Relaxed point defects in Mg7Al22O40 (Cm)

Each is one defect in a periodic cell, named by the atoms that it adds and removes. Nearby atoms may have rearranged, and its site needn't be the most stable one. Unless it was free, the lattice is the bulk crystal's, which may come from another functional.

One interstitial F atom (Al176FMg56O320, charge +1), relaxed in r2SCAN:
553
Lattice="-9.8203 -11.356 -0.0034 -9.8203 11.356 -0.0034 3.3578 0 -23.1524" pbc="T T T"
Mg -16.255 0.006 -23.152
Mg -6.429 5.68 -23.152
Mg -6.43 -5.679 -23.109
Mg -1.517 -2.838 -23.141
Mg -6.434 0.006 -23.15
Mg -11.343 2.849 -23.15
Mg -1.531 2.838 -23.146
O -7.317 -7.247 -22.352
O -4.612 -5.671 -22.365
O -12.211 -4.402 -22.374
O -7.308 -4.105 -22.366
O -9.533 -2.836 -22.386
O 0.295 -2.839 -22.379
O -7.306 -1.561 -22.368
O -12.214 -1.266 -22.377
O -2.397 -1.273 -22.368
O -14.44 0.006 -22.393
O -4.621 0.001 -22.383
O -12.216 1.279 -22.379
O -2.395 1.271 -22.367
O -7.302 1.57 -22.37
O -9.528 2.844 -22.384
O 0.275 2.831 -22.358
O -7.301 4.115 -22.371
O -2.392 4.409 -22.368
O -4.618 5.681 -22.384
O -7.299 7.246 -22.37
O -7.303 9.792 -22.37
O -7.321 -9.805 -22.339
O -2.383 -4.397 -22.345
O -12.196 4.411 -22.341
O -4.776 -8.512 -22.235
O -9.684 -5.675 -22.226
O -4.774 -2.837 -22.228
O -9.683 0.004 -22.243
O 0.133 -0.003 -22.227
O -4.771 2.841 -22.239
O -9.677 5.681 -22.23
O -4.77 8.521 -22.242
Al -6.417 -8.519 -21.291
Al -8.87 -7.102 -21.289
Al -3.95 -7.09 -21.297
Al -11.327 -5.674 -21.298
Al -3.953 -4.26 -21.29
Al -8.868 -4.248 -21.299
Al -6.416 -2.833 -21.294
Al -13.775 -1.409 -21.315
Al -8.868 -1.418 -21.306
Al -3.957 -1.411 -21.302
Al 0.956 -1.427 -21.301
Al -11.325 0.007 -21.308
Al -1.508 -0.004 -21.295
Al -13.776 1.419 -21.314
Al -8.865 1.43 -21.31
Al -3.956 1.416 -21.307
Al 0.947 1.416 -21.278
Al -6.412 2.842 -21.302
Al -8.86 4.256 -21.305
Al -3.954 4.266 -21.308
Al -11.315 5.681 -21.28
Al -8.858 7.104 -21.304
Al -3.954 7.097 -21.31
Al -6.411 8.52 -21.303
O -8.06 -8.517 -20.285
O -3.142 -5.673 -20.284
O -8.058 -2.833 -20.299
O -12.964 0.005 -20.308
O -3.147 0.001 -20.298
O -8.051 2.841 -20.301
O -3.144 5.682 -20.3
O -8.049 8.518 -20.3
O -13.133 -2.835 -20.158
O -15.321 -1.571 -20.157
O -10.416 -1.259 -20.154
O -8.226 0.004 -20.153
O -10.414 1.269 -20.155
O -15.324 1.575 -20.151
O -5.503 1.577 -20.151
O -13.135 2.839 -20.15
O -3.313 2.841 -20.151
O -5.501 4.106 -20.151
O -5.5 7.256 -20.153
O -5.504 -7.252 -20.144
O -10.418 -6.938 -20.143
O -8.226 -5.673 -20.143
O -10.415 -4.409 -20.146
O -5.508 -4.099 -20.143
O -3.317 -2.834 -20.142
O -5.507 -1.571 -20.145
O -0.597 -1.269 -20.144
O 1.59 -0.007 -20.136
O -0.6 1.258 -20.137
O -10.405 4.415 -20.14
O -8.219 5.68 -20.147
O -10.406 6.945 -20.141
Mg -11.32 -2.833 -19.555
Mg -16.23 0 -19.557
Mg -6.411 0.005 -19.552
Mg -11.319 2.842 -19.554
Mg -6.404 5.681 -19.553
Mg -6.409 -5.678 -19.546
Mg -1.501 -2.842 -19.545
Mg -1.5 2.839 -19.549
Al -4.773 -8.518 -18.978
Al -9.686 -5.674 -18.977
Al -4.777 -2.835 -18.975
Al -9.686 0.005 -18.985
Al 0.131 -0.008 -18.971
Al -4.773 2.841 -18.982
Al -9.677 5.679 -18.975
Al -4.772 8.52 -18.985
Mg -8.056 -8.519 -18.381
Mg -3.143 -5.677 -18.379
Mg -8.056 -2.837 -18.39
Mg -12.965 0.002 -18.399
Mg -3.146 -0.001 -18.389
Mg -8.055 2.842 -18.393
Mg -3.144 5.679 -18.392
Mg -8.055 8.516 -18.392
O -6.235 -8.518 -17.692
O -4.052 -7.255 -17.684
O -8.962 -6.94 -17.686
O -11.147 -5.677 -17.695
O -8.961 -4.414 -17.687
O -4.053 -4.101 -17.683
O -6.237 -2.838 -17.692
O -13.871 -1.575 -17.694
O -4.053 -1.575 -17.683
O -8.962 -1.26 -17.691
O 0.856 -1.267 -17.681
O -11.146 0.002 -17.699
O -1.328 -0.003 -17.689
O -8.962 1.265 -17.69
O 0.856 1.26 -17.682
O -13.871 1.576 -17.69
O -4.051 1.577 -17.688
O -6.235 2.84 -17.697
O -4.05 4.102 -17.688
O -8.959 4.416 -17.684
O -11.143 5.679 -17.692
O -8.96 6.942 -17.684
O -4.05 7.255 -17.691
O -6.234 8.517 -17.699
O -6.403 -5.678 -17.55
O -11.313 -2.838 -17.557
O -16.224 -0.001 -17.558
O -6.404 0.001 -17.554
O -11.314 2.841 -17.554
O -1.493 2.838 -17.551
O -6.402 5.678 -17.554
O -1.495 -2.841 -17.547
Al -10.508 -7.087 -16.635
Al -5.596 -7.11 -16.631
Al -8.06 -5.678 -16.624
Al -10.508 -4.269 -16.636
Al -5.597 -4.246 -16.631
Al -12.969 -2.838 -16.63
Al -3.151 -2.839 -16.619
Al -15.416 -1.432 -16.64
Al -10.507 -1.406 -16.637
Al -5.598 -1.43 -16.631
Al -0.688 -1.41 -16.626
Al -8.061 0.002 -16.626
Al 1.76 -0.002 -16.621
Al -15.416 1.429 -16.637
Al -10.507 1.409 -16.635
Al -5.597 1.432 -16.634
Al -0.688 1.406 -16.629
Al -12.969 2.839 -16.625
Al -3.15 2.839 -16.623
Al -5.596 4.247 -16.635
Al -10.506 4.271 -16.632
Al -8.058 5.678 -16.622
Al -10.506 7.085 -16.63
Al -5.596 7.109 -16.636
O -7.198 -10.019 -15.551
O -9.693 -5.678 -15.553
O -12.108 -4.177 -15.554
O -14.602 -2.84 -15.557
O -12.108 -1.5 -15.554
O -9.692 0.001 -15.553
O -12.108 1.5 -15.551
O -14.602 2.837 -15.553
O -4.782 2.839 -15.551
O -7.196 7.017 -15.55
O -7.197 10.015 -15.551
O -9.769 -8.518 -15.501
O -7.199 -7.018 -15.55
O -4.859 -5.678 -15.498
O -7.199 -4.339 -15.549
O -2.289 -4.179 -15.543
O -9.769 -2.839 -15.503
O -4.783 -2.838 -15.548
O -2.289 -1.502 -15.544
O -7.199 -1.337 -15.55
O -14.679 -0.002 -15.506
O -4.86 0.001 -15.5
O 0.127 -0.002 -15.546
O -7.198 1.34 -15.549
O -2.289 1.5 -15.547
O -9.769 2.839 -15.5
O -12.108 4.178 -15.548
O -2.288 4.177 -15.548
O -7.196 4.339 -15.548
O -9.691 5.678 -15.547
O -4.858 5.678 -15.502
O -9.77 8.516 -15.498
Al -8.02 -8.519 -14.856
Al -8.02 -2.838 -14.854
Al -12.93 0 -14.856
Al -8.02 2.84 -14.851
Al -3.111 5.678 -14.856
Al -8.02 8.515 -14.853
Al -3.109 -5.679 -14.846
Al -3.111 -0.001 -14.85
Al -6.325 -5.679 -14.208
Al -11.236 -2.838 -14.211
Al -1.417 -2.841 -14.199
Al -16.146 -0.006 -14.213
Al -6.327 0.002 -14.206
Al -11.236 2.84 -14.205
Al -1.416 2.836 -14.205
Al -6.326 5.676 -14.206
Al -9.768 -5.679 -13.706
Al -14.678 -2.842 -13.705
Al -4.857 -2.838 -13.697
Al -9.767 0.001 -13.7
Al 0.052 -0.003 -13.696
Al -14.675 2.836 -13.702
Al -4.858 2.838 -13.699
Al -9.767 5.677 -13.695
O -10.704 -7.093 -13.267
O -5.793 -7.105 -13.268
O -10.705 -4.265 -13.27
O -5.795 -4.253 -13.267
O -15.614 -1.429 -13.27
O -10.704 -1.414 -13.27
O -5.795 -1.424 -13.265
O -0.885 -1.416 -13.259
O -15.612 1.42 -13.273
O -10.704 1.415 -13.264
O -5.793 1.424 -13.263
O -0.886 1.411 -13.263
O -10.705 4.264 -13.262
O -5.793 4.252 -13.263
O -10.706 7.09 -13.262
O -5.793 7.1 -13.266
O -8.006 -5.679 -13.238
O -12.915 -2.839 -13.241
O -3.096 -2.841 -13.228
O -8.004 0.001 -13.234
O 1.816 -0.005 -13.235
O -12.914 2.839 -13.233
O -3.095 2.837 -13.233
O -8.003 5.676 -13.232
O -7.983 -8.521 -13.139
O -3.076 -5.679 -13.129
O -7.986 -2.839 -13.137
O -12.895 0.001 -13.139
O -3.077 -0.004 -13.133
O -7.983 2.838 -13.134
O -3.076 5.675 -13.139
O -7.985 8.513 -13.137
Al -7.308 -9.941 -12.061
Al -7.307 -7.106 -12.06
Al -12.227 -4.264 -12.061
Al -7.313 -4.252 -12.058
Al -12.224 -1.41 -12.057
Al -7.311 -1.422 -12.053
Al -2.406 4.261 -12.055
Al -7.314 9.924 -12.052
Al -2.404 -4.267 -12.042
Al -2.405 -1.418 -12.043
Al -12.221 1.414 -12.049
Al -7.313 1.426 -12.047
Al -2.405 1.407 -12.049
Al -12.223 4.264 -12.045
Al -7.313 4.251 -12.046
Al -7.312 7.1 -12.048
O -8.849 -9.938 -10.961
O -6.594 -8.524 -10.96
O -8.838 -7.115 -10.951
O -11.511 -5.68 -10.958
O -6.638 -5.677 -11.042
O -13.76 -4.266 -10.96
O -11.55 -2.839 -11.043
O -6.597 -2.84 -10.954
O -1.733 -2.842 -11.02
O -8.846 -1.426 -10.95
O -16.46 -0.006 -11.038
O -11.504 -0.001 -10.953
O -6.641 -0.002 -11.025
O -11.551 2.839 -11.024
O -1.729 2.837 -11.034
O -6.636 5.675 -11.025
O -6.595 8.514 -10.953
O -8.848 -4.253 -10.947
O -3.935 -4.272 -10.938
O -13.752 -1.41 -10.947
O -3.938 -1.413 -10.941
O -1.687 -0.004 -10.948
O -13.754 1.407 -10.949
O -8.842 1.431 -10.943
O -3.932 1.406 -10.94
O -6.593 2.837 -10.949
O -8.842 4.247 -10.942
O -13.755 4.27 -10.942
O -3.934 4.261 -10.944
O -11.504 5.677 -10.948
O -8.843 7.103 -10.945
O -8.843 9.918 -10.948
Al -9.741 -5.688 -10.436
Al -14.649 -2.836 -10.415
Al -4.824 -2.843 -10.402
Al -9.734 0.004 -10.409
Al 0.084 -0.012 -10.413
Al -14.641 2.837 -10.41
Al -4.827 2.832 -10.407
Al -9.734 5.675 -10.404
Al -8.308 -8.54 -9.923
Al -13.25 -5.675 -9.916
Al -8.313 -2.831 -9.91
Al -13.229 0.002 -9.895
Al -3.412 -0.007 -9.89
Al -8.319 2.839 -9.888
Al -13.221 5.676 -9.887
Al -8.32 8.511 -9.892
Al -6.625 -5.665 -9.294
Al -11.574 -2.824 -9.295
Al -1.746 -2.846 -9.266
Al -16.47 -0.012 -9.285
Al -6.655 -0.001 -9.271
Al -11.563 2.841 -9.27
Al -1.749 2.83 -9.285
Al -6.658 5.675 -9.272
O -7.519 -9.883 -8.688
O -9.795 -8.495 -8.656
O -7.48 -7.157 -8.698
O -12.44 -4.305 -8.69
O -2.612 -4.321 -8.654
O -7.523 -4.199 -8.687
O -9.804 -2.847 -8.662
O -7.522 -1.485 -8.664
O -12.428 -1.356 -8.667
O -2.615 -1.367 -8.66
O -14.708 -0.003 -8.652
O -12.429 1.36 -8.665
O -2.606 1.356 -8.661
O -7.516 1.478 -8.66
O -7.516 4.197 -8.66
O -12.431 4.317 -8.66
O -2.598 4.312 -8.661
O -7.518 7.153 -8.663
O -7.519 9.871 -8.667
O -9.791 -5.71 -8.636
O -4.885 -5.678 -8.644
O -14.68 -2.841 -8.63
O -4.866 -2.848 -8.616
O -9.765 -0.001 -8.624
O -4.889 -0.004 -8.643
O 0.049 -0.002 -8.627
O -14.674 2.836 -8.626
O -9.796 2.838 -8.645
O -4.852 2.838 -8.62
O -9.768 5.675 -8.62
O -4.882 5.674 -8.648
O -9.798 8.514 -8.647
Mg -6.55 -8.539 -7.55
Al -8.947 -7.078 -7.606
Mg -11.505 -5.638 -7.611
Al -9.046 -4.253 -7.574
Al -9.031 -9.979 -7.526
Al -13.95 -4.233 -7.516
Al -4.132 -4.245 -7.49
Mg -6.568 -2.848 -7.53
Al -4.128 -1.451 -7.498
Al -13.945 -1.442 -7.51
Al -9.028 -1.383 -7.506
Mg -11.472 0.005 -7.537
Mg -1.657 -0.013 -7.538
Al -13.939 1.44 -7.503
Al -9.03 1.401 -7.502
Al -4.124 1.436 -7.505
Mg -6.562 2.84 -7.531
Al -13.948 4.235 -7.498
Al -4.124 4.232 -7.509
Al -9.033 4.281 -7.5
Mg -11.476 5.675 -7.529
Al -9.033 7.069 -7.501
Mg -6.564 8.509 -7.534
Al -9.031 9.948 -7.507
O -8.309 -8.533 -6.518
F -10.574 -7.046 -6.487
O -13.157 -5.688 -6.471
O -8.401 -5.652 -6.541
O -13.248 -2.845 -6.458
O -8.301 -2.85 -6.462
O -18.155 -0.007 -6.461
O -13.191 -0.005 -6.464
O -3.374 -0.002 -6.457
O -8.279 2.839 -6.458
O -13.2 5.673 -6.457
O -8.281 8.512 -6.461
O -5.61 -7.223 -6.402
O -10.542 -4.376 -6.449
O -5.613 -4.157 -6.391
O -3.438 -2.847 -6.438
O -15.406 -1.553 -6.411
O -5.598 -1.548 -6.4
O -10.494 -1.295 -6.409
O -0.681 -1.305 -6.407
O -8.333 0.001 -6.444
O -10.499 1.301 -6.406
O -0.68 1.296 -6.417
O -15.412 1.531 -6.41
O -5.583 1.544 -6.403
O -13.252 2.839 -6.443
O -3.419 2.841 -6.446
O -5.578 4.141 -6.402
O -10.499 4.377 -6.403
O -8.337 5.675 -6.444
O -10.5 6.974 -6.404
O -5.581 7.206 -6.405
Mg -6.563 -5.703 -5.706
Mg -11.447 -2.804 -5.742
Mg -16.329 -0.019 -5.749
Mg -6.508 0.006 -5.74
Mg -1.659 2.736 -5.678
Mg -11.427 2.841 -5.739
Mg -6.518 5.674 -5.738
Mg -11.43 8.511 -5.741
Al -9.806 -5.427 -5.219
Al -14.744 -2.846 -5.241
Al -4.93 -2.849 -5.229
Al -9.835 0.012 -5.236
Al -0.014 -0.022 -5.238
Al -14.741 2.834 -5.235
Al -4.931 2.841 -5.232
Al -9.838 5.676 -5.234
Al -8.171 -8.617 -4.681
O -8.725 -6.818 -4.681
Al -13.137 -5.686 -4.658
Al -13.153 -0.002 -4.651
Al -8.212 -2.785 -4.647
Al -3.342 -0.011 -4.643
Al -8.245 2.843 -4.647
Al -13.156 5.678 -4.644
Al -8.242 8.506 -4.649
O -9.099 -10.041 -4.108
O -11.326 -5.726 -4.106
O -13.979 -4.214 -4.078
O -4.184 -4.201 -4.064
O -16.316 -2.851 -4.055
O -13.996 -1.484 -4.081
O -4.188 -1.477 -4.067
O -9.095 -1.346 -4.071
O -11.411 -0.009 -4.051
O -1.599 0.009 -4.05
O -9.094 1.369 -4.071
O -13.992 1.469 -4.074
O -4.176 1.478 -4.076
O -16.285 2.802 -4.066
O -14.004 4.205 -4.067
O -4.162 4.201 -4.069
O -9.094 4.315 -4.071
O -9.094 7.037 -4.072
O -9.097 9.975 -4.074
O -9.063 -4.256 -4.038
O -6.495 -2.828 -4.039
O -6.499 2.844 -4.049
O -11.414 5.678 -4.047
O -11.325 -8.495 -3.792
O -6.424 -5.671 -3.782
O -11.33 -2.854 -3.827
O -16.25 -0.01 -3.836
O -6.434 0.006 -3.826
O -11.342 2.838 -3.827
O -6.428 5.676 -3.826
O -11.347 8.516 -3.828
O -8.956 -7.5 -3.366
Mg -17.963 -0.016 -2.85
Al -10.638 -9.928 -2.8
Al -5.7 -4.279 -2.801
Al -10.615 -4.194 -2.772
Mg -13.053 -2.839 -2.845
Mg -3.232 -2.839 -2.835
Al -15.539 -1.397 -2.83
Al -10.634 -1.431 -2.826
Al -5.718 -1.385 -2.82
Mg -8.145 0.011 -2.837
Al -15.533 1.388 -2.835
Al -5.727 1.396 -2.821
Al -10.628 1.453 -2.822
Mg -13.048 2.835 -2.842
Mg -3.25 2.825 -2.825
Al -10.63 4.233 -2.826
Al -15.508 4.298 -2.793
Al -5.724 4.288 -2.82
Mg -8.145 5.678 -2.841
Al -10.631 7.122 -2.827
Al -5.722 7.068 -2.824
Al -10.629 9.899 -2.825
Al -10.685 -7.145 -2.686
Mg -8.107 -5.673 -2.747
O -9.903 -5.656 -1.914
O -14.795 -2.844 -1.946
O -4.974 -2.826 -1.928
O -9.89 0.005 -1.938
O -0.068 -0.01 -1.937
O -14.788 2.832 -1.939
O -4.988 2.841 -1.936
O -9.89 5.678 -1.939
O -4.973 -5.659 -1.689
O -9.908 -2.822 -1.699
O -14.821 -0.002 -1.721
O -5.006 0.006 -1.712
O -16.995 1.303 -1.661
O -9.911 2.841 -1.713
O -5.004 5.679 -1.713
O -9.91 8.515 -1.715
O -9.961 -8.569 -1.598
O -12.125 -7.222 -1.596
O -7.108 -6.97 -1.565
O -7.151 -4.362 -1.606
O -12.082 -4.14 -1.642
O -12.083 -1.538 -1.648
O -2.258 -1.538 -1.64
O -16.988 -1.304 -1.648
O -7.173 -1.294 -1.644
O -7.173 1.306 -1.639
O -12.076 1.537 -1.642
O -2.287 1.526 -1.634
O -12.078 4.139 -1.644
O -7.172 4.379 -1.64
O -7.171 6.98 -1.643
O -12.076 7.219 -1.642
Mg -8.103 -8.509 -1.05
Mg -13.039 -5.659 -1.02
Mg -8.101 -2.825 -1.027
Mg -13.02 0.004 -1.048
Mg -3.209 -0.016 -1.032
Mg -8.11 2.844 -1.043
Mg -12.994 5.68 -1.032
Mg -8.108 8.517 -1.046
Al -11.442 -8.553 -0.45
Al -6.459 -5.664 -0.462
Al -11.412 -2.826 -0.491
Al -16.317 0.006 -0.513
Al -6.498 0.003 -0.499
Al -11.404 2.841 -0.503
Al -6.498 5.681 -0.501
Al -11.401 8.518 -0.502
Mg -14.707 -2.832 -0.003
